Relaxed surfaces of Li2ZnGeO4 (I-4)

Miller indices refer to the conventional cell with roughly a = 4.4 Å, c = 8.9 Å. A slab's termination, or an adsorbate's site, needn't be the most stable one. Unless it was free, the lattice is the bulk crystal's, which may come from another functional.

A (110) slab (8 Ge, 16 Li, 32 O and 8 Zn atoms), relaxed in r2SCAN+rVV10:
64
Lattice="6.2655 0 0 0 8.6811 0 0 0 26.591" pbc="T T F"
O 2.956 0.824 6.743
Li 4.673 1.893 7.016
Zn 1.441 1.888 7.086
O 6.262 3.005 7.127
Ge 3.067 0.245 8.477
Ge 6.244 4.19 8.5
O 1.443 5.145 8.489
O 4.809 5.122 8.471
O 4.622 1.044 8.728
Li 3.145 4.463 8.726
O 1.525 1.006 8.876
Li 6.189 0.078 8.973
O 3.13 7.505 9.498
Zn 1.543 6.423 9.944
Li 4.707 6.403 9.9
O 0.033 3.291 10.056
Li 1.538 2.194 10.309
Zn 4.74 2.209 10.305
O 3.118 3.286 10.33
O 6.253 7.543 10.368
Li 0.006 4.394 11.653
Ge 3.12 4.358 11.73
O 1.713 5.415 11.667
O 4.553 5.383 11.672
Li 3.14 8.612 11.723
O 1.458 0.914 11.777
O 4.828 0.913 11.775
Ge 0.014 8.583 11.797
O 3.13 3.319 13.162
Zn 1.575 2.131 13.306
Li 4.69 2.137 13.305
O 6.257 3.278 13.325
Li 1.575 6.478 13.286
Zn 4.691 6.472 13.285
O 0.009 7.618 13.266
O 3.136 7.66 13.429
Ge 6.252 4.243 14.794
O 1.437 5.254 14.816
O 4.808 5.255 14.814
Ge 3.145 0.018 14.861
Li 6.259 0.053 14.938
O 1.713 1.043 14.919
O 4.552 1.075 14.924
Li 3.126 4.271 14.868
O 0.013 3.203 16.223
Zn 1.526 6.55 16.286
Li 4.728 6.534 16.282
O 3.148 7.626 16.261
O 6.233 7.632 16.535
Zn 4.723 2.082 16.647
Li 1.559 2.062 16.691
O 3.135 3.165 17.093
Li 0.077 4.419 17.618
O 4.74 5.346 17.715
Li 3.121 0.123 17.865
O 1.644 5.384 17.863
O 1.457 0.782 18.12
O 4.822 0.805 18.102
Ge 3.198 4.586 18.114
Ge 0.022 8.53 18.091
Zn 4.825 6.228 19.505
O 0.003 7.346 19.464
Li 1.592 6.234 19.575
O 3.309 5.165 19.848

A (112) slab (5 Ge, 10 Li, 20 O and 5 Zn atoms), relaxed in r2SCAN+rVV10 with the first 16 atoms held:
40
Lattice="5.353 0 0 0 6.2655 0 0 0 26.5873" pbc="T T F"
O 1.669 3.142 11.937
O 4.386 1.44 12.11
O 4.375 4.826 12.125
O 1.521 6.256 12.142
Ge 5.206 0 12.714
Zn 2.529 1.566 12.714
Li 5.206 3.133 12.714
Li 2.529 4.699 12.714
O 5.188 0.009 14.477
O 2.542 1.693 14.666
O 5.04 3.124 14.682
O 2.553 4.573 14.651
Li 3.372 0 15.254
Li 0.696 1.566 15.254
Ge 3.372 3.133 15.254
Zn 0.696 4.699 15.254
O 2.835 1.452 7.099
O 2.793 4.776 7.121
O 5.271 6.208 7.112
Li 1.029 4.787 7.562
Ge 3.598 6.207 7.618
Zn 1.091 1.222 7.717
Li 3.342 3.135 7.663
O 3.531 0.023 9.417
O 0.867 4.552 9.523
O 0.855 1.71 9.562
O 3.369 3.117 9.631
Li 4.365 1.561 10.165
Ge 1.699 3.14 10.174
Zn 4.368 4.716 10.166
Li 1.732 6.242 10.198
O 3.375 3.109 17.039
O 0.74 1.453 17.173
O 0.694 4.808 17.189
O 3.182 6.207 17.209
Zn 4.253 1.446 17.537
Li 1.528 3.137 17.706
Li 4.227 4.714 17.767
Ge 1.514 6.24 17.944
O 1.411 0.007 19.596

A (110) slab (12 Ge, 24 Li, 48 O and 12 Zn atoms), relaxed in r2SCAN+rVV10 with the first 28 atoms held:
96
Lattice="6.2655 0 0 0 8.6811 0 0 0 32.8565" pbc="T T F"
O 6.256 3.323 13.422
O 3.124 7.663 13.422
Li 0 0 14.862
Ge 3.133 0 14.862
O 1.693 1.018 14.871
O 4.573 1.018 14.853
Ge 0 4.341 14.862
Li 3.133 4.341 14.862
O 1.44 5.358 14.853
O 4.826 5.358 14.871
O 0.009 3.323 16.302
O 3.142 7.663 16.302
Li 1.566 2.17 16.428
Zn 4.699 2.17 16.428
Zn 1.566 6.511 16.428
Li 4.699 6.511 16.428
O 3.124 3.323 16.555
O 6.256 7.663 16.555
Ge 0 0 17.995
Li 3.133 0 17.995
O 1.44 1.018 17.985
O 4.826 1.018 18.004
Li 0 4.341 17.995
Ge 3.133 4.341 17.995
O 1.693 5.358 18.004
O 4.573 5.358 17.985
O 3.142 3.323 19.435
O 0.009 7.663 19.435
O 2.953 0.851 6.736
Li 4.671 1.923 7.008
Zn 1.442 1.918 7.082
O 6.262 3.033 7.131
Ge 3.067 0.271 8.47
Ge 6.245 4.218 8.505
O 1.445 5.172 8.488
O 4.81 5.151 8.473
O 4.622 1.07 8.717
Li 3.146 4.493 8.721
O 1.528 1.036 8.871
Li 6.191 0.106 8.952
O 3.131 7.532 9.491
Zn 1.544 6.449 9.943
Li 4.71 6.433 9.9
O 0.032 3.323 10.064
Li 1.539 2.226 10.302
Zn 4.738 2.237 10.291
O 3.119 3.316 10.323
O 6.257 7.578 10.347
Li 0.006 4.416 11.681
Ge 3.122 4.386 11.724
O 1.711 5.437 11.666
O 4.558 5.406 11.677
Li 3.137 8.65 11.736
O 4.83 0.948 11.764
O 1.453 0.958 11.774
Ge 0.016 8.616 11.776
O 3.132 3.356 13.162
O 0.013 7.628 13.225
Zn 1.57 2.178 13.304
Li 4.695 2.17 13.299
Li 1.572 6.503 13.287
Zn 4.69 6.496 13.29
Zn 1.575 2.155 19.567
Li 4.693 2.162 19.569
O 6.253 3.288 19.632
Li 1.571 6.51 19.558
Zn 4.695 6.518 19.552
O 3.134 7.696 19.695
Ge 3.143 0.046 21.133
Li 3.128 4.309 21.121
Ge 6.25 4.276 21.081
O 1.435 5.289 21.092
O 4.813 5.299 21.083
Li 6.26 0.075 21.176
O 1.708 1.065 21.18
O 4.554 1.097 21.191
O 0.009 3.238 22.51
O 3.147 7.656 22.533
Zn 1.528 6.578 22.566
Li 4.726 6.566 22.555
O 6.233 7.664 22.792
Zn 4.721 2.108 22.914
Li 1.555 2.092 22.957
O 3.134 3.191 23.365
Li 0.074 4.447 23.905
O 4.738 5.377 23.985
Li 3.119 0.153 24.135
O 1.643 5.411 24.14
O 1.455 0.81 24.384
O 4.821 0.831 24.368
Ge 3.198 4.612 24.387
Ge 0.021 8.559 24.352
O 0.004 7.373 25.725
Li 1.594 6.263 25.849
Zn 4.824 6.259 25.775
O 3.312 5.192 26.121
